Relaxed structures from a DFT study of Ru substituting for Al at the Σ3 (112)[1-10] symmetric tilt grain boundary in CsCl-type IrAl

They can include metastable forms and reference structures, such as a clean host or a free molecule. Learned potentials proposed many of the starting structures, and made any amorphous part.

A slab (Al79Ir80Ru), relaxed in r2SCAN with the first 24 atoms held:
160
Lattice="8.4672 5.1851 0 -8.4672 5.1851 0 0 0 36.31" pbc="T T F"
Al -0.002 0.932 17.431
Ir -4.236 3.514 17.407
Ir -0.002 3.514 17.407
Ir 4.231 3.514 17.407
Al -4.236 6.117 17.431
Al -0.002 6.117 17.431
Al 4.231 6.117 17.431
Ir -0.002 8.699 17.407
Ir -2.119 1.817 18.763
Ir 2.114 1.817 18.763
Al -6.353 4.407 18.77
Al -2.119 4.407 18.77
Al 2.114 4.407 18.77
Al 6.348 4.407 18.77
Ir -2.119 7.002 18.763
Ir 2.114 7.002 18.763
Al -0.002 0.924 20.101
Ir -4.236 3.503 20.126
Ir -0.002 3.503 20.126
Ir 4.231 3.503 20.126
Al -4.236 6.109 20.101
Al -0.002 6.109 20.101
Al 4.231 6.109 20.101
Ir -0.002 8.688 20.126
Al -6.35 5.964 6.5
Al -2.116 5.964 6.5
Al 2.117 5.964 6.5
Al 6.351 5.964 6.5
Ir -2.118 3.368 6.652
Ir 2.116 3.368 6.652
Ir -2.118 8.553 6.652
Ir 2.116 8.553 6.652
Al -4.236 4.298 7.505
Al -0.003 4.298 7.505
Al 4.231 4.298 7.505
Al -0.003 9.483 7.505
Ir 0 1.657 7.675
Ir -4.234 6.842 7.675
Ir 0 6.842 7.675
Ir 4.234 6.842 7.675
Al -2.12 2.574 8.923
Al 2.114 2.574 8.923
Al -2.12 7.759 8.923
Al 2.114 7.759 8.923
Ir -6.354 5.171 8.963
Ir -2.121 5.171 8.963
Ir 2.113 5.17 8.963
Ir 6.346 5.171 8.963
Al -0.004 0.876 10.071
Al -4.237 6.061 10.071
Al -0.004 6.061 10.071
Al 4.23 6.061 10.071
Ir -4.238 3.474 10.155
Ir -0.004 3.474 10.155
Ir 4.229 3.474 10.155
Ir -0.004 8.659 10.155
Al -6.354 4.332 11.349
Al -2.12 4.332 11.349
Al 2.114 4.332 11.349
Al 6.347 4.332 11.349
Ir -2.121 1.737 11.372
Ir 2.112 1.737 11.372
Ir -2.121 6.922 11.372
Ir 2.112 6.922 11.372
Ir -0.004 0.03 12.587
Al -4.237 2.619 12.553
Al -0.003 2.619 12.553
Al 4.23 2.619 12.553
Ir -4.238 5.215 12.587
Ir -0.004 5.215 12.587
Ir 4.229 5.215 12.587
Al -0.004 7.804 12.553
Ir -2.12 3.487 13.798
Ir 2.113 3.487 13.797
Al -6.354 6.077 13.802
Al -2.12 6.077 13.802
Al 2.113 6.077 13.802
Al 6.347 6.077 13.802
Ir -2.121 8.672 13.798
Ir 2.113 8.672 13.797
Ir -0.003 1.77 14.999
Al -4.237 4.362 15.018
Al -0.003 4.363 15.017
Al 4.23 4.363 15.018
Ir -4.237 6.955 14.999
Ir -0.003 6.955 14.999
Ir 4.23 6.955 14.999
Al -0.003 9.548 15.018
Ir -6.353 5.231 16.248
Ir -2.12 5.231 16.248
Ir 2.114 5.231 16.248
Ir 6.348 5.231 16.248
Al -2.12 2.633 16.272
Al 2.114 2.633 16.272
Al -2.119 7.818 16.272
Al 2.114 7.818 16.271
Al -2.119 2.626 21.27
Al 2.114 2.626 21.268
Ir -6.353 5.226 21.282
Ir -2.12 5.226 21.28
Ir 2.114 5.228 21.278
Ir 6.348 5.228 21.277
Al -2.119 7.811 21.268
Al 2.115 7.811 21.27
Ir -0.002 1.753 22.534
Al -4.237 4.35 22.512
Al -0.004 4.35 22.512
Al 4.23 4.351 22.51
Ir -4.237 6.942 22.533
Ir -0.005 6.938 22.534
Ir 4.231 6.94 22.535
Al -0.002 9.535 22.513
Ir -2.12 3.483 23.728
Ir 2.112 3.488 23.721
Al -6.351 6.069 23.749
Al -2.122 6.07 23.748
Al 2.113 6.071 23.749
Al 6.348 6.071 23.749
Ir -2.12 8.673 23.721
Ir 2.113 8.667 23.729
Ir -0.001 0.003 24.944
Ir -4.237 5.187 24.94
Ir -0.006 5.188 24.944
Ir 4.23 5.187 24.941
Al -4.237 2.599 24.972
Al 0.001 2.601 24.966
Al 4.231 2.599 24.968
Al -0.006 7.785 24.966
Ir -2.106 1.739 26.166
Ir 2.115 1.74 26.16
Al -6.353 4.325 26.239
Al -2.12 4.326 26.238
Al 2.114 4.325 26.23
Al 6.346 4.325 26.23
Ir -2.121 6.926 26.16
Ir 2.1 6.923 26.165
Ir 0.003 3.444 27.349
Ir -0.011 8.631 27.349
Al 0.006 0.838 27.395
Ir -4.236 3.43 27.353
Ir 4.23 3.437 27.362
Al -4.236 6.013 27.386
Al -0.012 6.023 27.395
Al 4.23 6.034 27.375
Ir -6.337 5.089 28.633
Ir -2.133 5.088 28.633
Ir 2.16 5.1 28.623
Ir 6.301 5.099 28.624
Al -2.133 2.559 28.806
Al 2.139 2.566 28.826
Al -2.144 7.749 28.819
Al 2.123 7.746 28.8
Ir -0.001 1.661 29.649
Ir -0.005 6.844 29.649
Ir -4.234 6.739 29.684
Ir 4.225 6.754 29.683
Al 0.004 4.247 29.8
Al -0.008 9.434 29.798
Ru 4.235 4.147 29.94
Al -4.236 4.175 29.859

A slab (Al79Ir80Ru), relaxed in r2SCAN with the first 24 atoms held:
160
Lattice="8.4672 5.1851 0 -8.4672 5.1851 0 0 0 36.31" pbc="T T F"
Al -0.002 0.932 17.431
Ir -4.236 3.514 17.407
Ir -0.002 3.514 17.407
Ir 4.231 3.514 17.407
Al -4.236 6.117 17.431
Al -0.002 6.117 17.431
Al 4.231 6.117 17.431
Ir -0.002 8.699 17.407
Ir -2.119 1.817 18.763
Ir 2.114 1.817 18.763
Al -6.353 4.407 18.77
Al -2.119 4.407 18.77
Al 2.114 4.407 18.77
Al 6.348 4.407 18.77
Ir -2.119 7.002 18.763
Ir 2.114 7.002 18.763
Al -0.002 0.924 20.101
Ir -4.236 3.503 20.126
Ir -0.002 3.503 20.126
Ir 4.231 3.503 20.126
Al -4.236 6.109 20.101
Al -0.002 6.109 20.101
Al 4.231 6.109 20.101
Ir -0.002 8.688 20.126
Al -6.405 5.889 6.467
Al 2.174 5.888 6.467
Al -2.119 5.965 6.509
Al 6.347 5.973 6.479
Ir -2.12 8.577 6.529
Ir 2.139 3.31 6.647
Ir -2.119 3.354 6.633
Ir 2.091 8.497 6.649
Al -4.252 4.265 7.482
Al 0.012 4.263 7.48
Al 4.257 4.267 7.525
Al -0.031 9.449 7.527
Ir -4.289 6.782 7.627
Ir 0.054 6.779 7.62
Ir 0.006 1.641 7.66
Ir 4.223 6.83 7.662
Ru -2.115 7.723 8.797
Al -2.119 2.558 8.911
Al 2.113 2.568 8.933
Ir -2.122 5.119 8.949
Al 2.111 7.753 8.934
Ir -6.355 5.161 8.96
Ir 2.113 5.161 8.96
Ir 6.345 5.187 8.953
Al -4.211 6.084 10.046
Al -0.03 6.086 10.042
Al 0.001 0.886 10.071
Al 4.224 6.07 10.072
Ir -4.239 3.471 10.15
Ir -0.003 3.472 10.15
Ir 4.234 3.493 10.153
Ir -0.009 8.681 10.158
Al -6.348 4.334 11.348
Al 2.109 4.334 11.347
Al 6.346 4.324 11.335
Ir -2.12 1.74 11.374
Ir 2.119 1.737 11.37
Al -2.12 4.331 11.35
Ir -2.12 6.92 11.388
Ir 2.106 6.922 11.37
Al -4.239 2.62 12.55
Ir 0.001 0.035 12.59
Al -0.001 2.62 12.55
Al 4.231 2.621 12.551
Ir -4.242 5.213 12.585
Ir 0.001 5.213 12.585
Ir 4.226 5.22 12.59
Al -0.004 7.806 12.553
Ir -2.12 3.486 13.798
Ir 2.114 3.486 13.799
Al -6.353 6.077 13.802
Al -2.12 6.074 13.803
Al 2.112 6.077 13.802
Al 6.347 6.076 13.8
Ir -2.12 8.676 13.802
Ir 2.112 8.671 13.798
Ir -0.004 1.772 15
Al -4.237 4.364 15.015
Al -0.003 4.364 15.014
Al 4.23 4.364 15.017
Ir -4.237 6.957 15
Ir -0.003 6.957 15
Ir 4.231 6.957 15
Al -0.003 9.55 15.017
Ir -6.353 5.231 16.249
Ir -2.12 5.231 16.247
Ir 2.114 5.231 16.249
Ir 6.348 5.232 16.25
Al -2.119 2.633 16.271
Al 2.114 2.633 16.271
Al -2.119 7.818 16.271
Al 2.115 7.818 16.271
Al -2.119 2.627 21.269
Al 2.114 2.627 21.269
Ir -6.353 5.228 21.279
Ir -2.119 5.228 21.278
Ir 2.114 5.228 21.278
Ir 6.348 5.228 21.278
Al -2.119 7.812 21.269
Al 2.114 7.812 21.269
Ir -0.003 1.754 22.534
Al -4.237 4.35 22.512
Al -0.003 4.35 22.512
Al 4.23 4.35 22.512
Ir -4.237 6.939 22.535
Ir -0.004 6.939 22.534
Ir 4.23 6.939 22.534
Al -0.004 9.535 22.512
Ir -2.121 3.487 23.724
Ir 2.112 3.487 23.724
Al -6.354 6.07 23.749
Al -2.12 6.07 23.749
Al 2.113 6.07 23.749
Al 6.347 6.07 23.748
Ir -2.121 8.672 23.724
Ir 2.112 8.672 23.724
Ir -4.238 5.186 24.945
Ir -0.004 5.186 24.945
Ir 4.229 5.187 24.945
Ir 8.463 5.187 24.945
Al -4.237 2.6 24.967
Al -0.003 2.6 24.967
Al 4.23 2.6 24.967
Al -0.003 7.785 24.967
Ir -2.121 1.741 26.158
Ir 2.113 1.741 26.158
Al -6.354 4.329 26.241
Al -2.12 4.329 26.241
Al 2.113 4.329 26.241
Al 6.347 4.329 26.241
Ir -2.121 6.926 26.158
Ir 2.112 6.926 26.158
Al -0.003 0.839 27.389
Ir -4.238 3.436 27.351
Ir -0.004 3.436 27.351
Ir 4.23 3.436 27.351
Al -4.237 6.024 27.389
Al -0.003 6.024 27.389
Al 4.231 6.024 27.389
Ir -0.004 8.621 27.351
Ir -6.35 5.107 28.64
Ir -2.117 5.107 28.64
Ir 2.117 5.107 28.64
Ir 6.35 5.107 28.64
Al -2.119 2.563 28.805
Al 2.114 2.563 28.805
Al -2.119 7.748 28.805
Al 2.114 7.748 28.805
Ir -0.001 1.633 29.66
Ir -4.235 6.819 29.661
Ir -0.001 6.819 29.66
Ir 4.233 6.818 29.661
Al -4.233 4.229 29.814
Al 0 4.229 29.814
Al 4.234 4.229 29.814
Al 0.001 9.414 29.814

A slab (Al79Ir80Ru, net moment 2.6 μB), relaxed in r2SCAN with the first 24 atoms held:
160
Lattice="8.4672 5.1851 0 -8.4672 5.1851 0 0 0 36.31" pbc="T T F"
Al -0.002 0.932 17.431
Ir -4.236 3.514 17.407
Ir -0.002 3.514 17.407
Ir 4.231 3.514 17.407
Al -4.236 6.117 17.431
Al -0.002 6.117 17.431
Al 4.231 6.117 17.431
Ir -0.002 8.699 17.407
Ir -2.119 1.817 18.763
Ir 2.114 1.817 18.763
Al -6.353 4.407 18.77
Al -2.119 4.407 18.77
Al 2.114 4.407 18.77
Al 6.348 4.407 18.77
Ir -2.119 7.002 18.763
Ir 2.114 7.002 18.763
Al -0.002 0.924 20.101
Ir -4.236 3.503 20.126
Ir -0.002 3.503 20.126
Ir 4.231 3.503 20.126
Al -4.236 6.109 20.101
Al -0.002 6.109 20.101
Al 4.231 6.109 20.101
Ir -0.002 8.688 20.126
Al 2.106 5.949 6.485
Al 6.359 5.949 6.485
Al -6.348 5.952 6.509
Al -2.123 5.952 6.51
Ir -2.071 3.332 6.648
Ir 2.095 3.361 6.656
Ir -2.102 8.548 6.655
Ir 2.071 8.517 6.653
Ru -4.234 4.331 7.339
Al 0.009 4.308 7.538
Al 4.23 4.293 7.475
Al -0.015 9.493 7.534
Ir 4.233 6.811 7.643
Ir -0.012 1.662 7.678
Ir 0.009 6.848 7.677
Ir -4.237 6.857 7.719
Al -2.135 2.576 8.926
Al 2.106 2.574 8.932
Al -2.112 7.759 8.932
Al 2.131 7.76 8.928
Ir -6.374 5.177 8.981
Ir -2.101 5.178 8.983
Ir 2.117 5.171 8.964
Ir 6.344 5.17 8.964
Al -0.01 0.88 10.075
Ir -4.237 3.496 10.135
Ir 4.231 3.485 10.143
Al -4.237 6.063 10.086
Al 0.003 6.066 10.075
Al 4.231 6.077 10.062
Ir 0.001 3.475 10.163
Ir -0.007 8.66 10.163
Ir -2.118 1.738 11.37
Ir 2.11 1.744 11.383
Al -6.351 4.334 11.353
Al -2.122 4.333 11.354
Al 2.117 4.334 11.35
Al 6.345 4.334 11.351
Ir -2.116 6.929 11.383
Ir 2.111 6.924 11.371
Al -4.236 2.627 12.537
Al 4.231 2.626 12.549
Ir -0.004 0.032 12.59
Al -0.004 2.622 12.559
Ir -4.237 5.22 12.59
Ir -0.002 5.217 12.59
Ir 4.23 5.218 12.581
Al -0.002 7.807 12.559
Ir -2.121 3.488 13.798
Ir 2.114 3.49 13.801
Al -6.354 6.079 13.806
Al -2.12 6.079 13.806
Al 2.115 6.078 13.803
Al 6.346 6.078 13.802
Ir -2.121 8.676 13.802
Ir 2.115 8.674 13.799
Ir -0.004 1.771 15.001
Al -4.237 4.364 15.019
Al -0.003 4.364 15.019
Al 4.231 4.366 15.017
Ir -4.236 6.957 14.999
Ir -0.003 6.956 15
Ir 4.23 6.958 14.995
Al -0.003 9.549 15.019
Ir -6.353 5.231 16.249
Ir -2.119 5.231 16.249
Ir 2.114 5.232 16.248
Ir 6.347 5.232 16.249
Al -2.12 2.633 16.272
Al 2.115 2.634 16.272
Al -2.12 7.819 16.273
Al 2.115 7.818 16.272
Al -2.119 2.627 21.269
Al 2.114 2.627 21.269
Ir -6.353 5.228 21.278
Ir -2.12 5.228 21.278
Ir 2.114 5.228 21.278
Ir 6.348 5.228 21.278
Al -2.119 7.812 21.269
Al 2.114 7.812 21.269
Ir -0.004 1.754 22.534
Al -4.237 4.35 22.512
Al -0.003 4.35 22.512
Al 4.23 4.35 22.512
Ir -4.237 6.94 22.534
Ir -0.003 6.94 22.534
Ir 4.23 6.939 22.534
Al -0.004 9.536 22.512
Ir -2.121 3.487 23.723
Ir 2.112 3.487 23.723
Al -6.354 6.07 23.748
Al -2.12 6.07 23.748
Al 2.114 6.07 23.748
Al 6.347 6.07 23.748
Ir -2.121 8.672 23.723
Ir 2.112 8.673 23.723
Ir -0.004 0.002 24.944
Ir -4.238 5.187 24.944
Ir -0.004 5.187 24.944
Ir 4.229 5.187 24.944
Al -4.237 2.6 24.966
Al -0.003 2.6 24.966
Al 4.23 2.6 24.966
Al -0.003 7.785 24.966
Ir -2.121 1.742 26.157
Ir 2.113 1.742 26.157
Al -6.354 4.329 26.24
Al -2.12 4.329 26.24
Al 2.113 4.329 26.24
Al 6.347 4.329 26.24
Ir -2.121 6.927 26.157
Ir 2.113 6.927 26.157
Al -0.003 0.839 27.388
Ir -4.237 3.436 27.351
Ir -0.004 3.436 27.351
Ir 4.23 3.436 27.351
Al -4.236 6.024 27.388
Al -0.003 6.024 27.388
Al 4.231 6.024 27.388
Ir -0.004 8.621 27.351
Ir -6.35 5.107 28.639
Ir -2.116 5.107 28.639
Ir 2.117 5.107 28.639
Ir 6.351 5.107 28.639
Al -2.119 2.564 28.804
Al 2.115 2.564 28.804
Al -2.119 7.749 28.804
Al 2.114 7.749 28.804
Ir -0.001 1.634 29.66
Ir -4.234 6.819 29.66
Ir -0.001 6.819 29.66
Ir 4.233 6.819 29.659
Al -4.233 4.23 29.812
Al 0.001 4.23 29.812
Al 4.234 4.23 29.812
Al 0.001 9.415 29.813
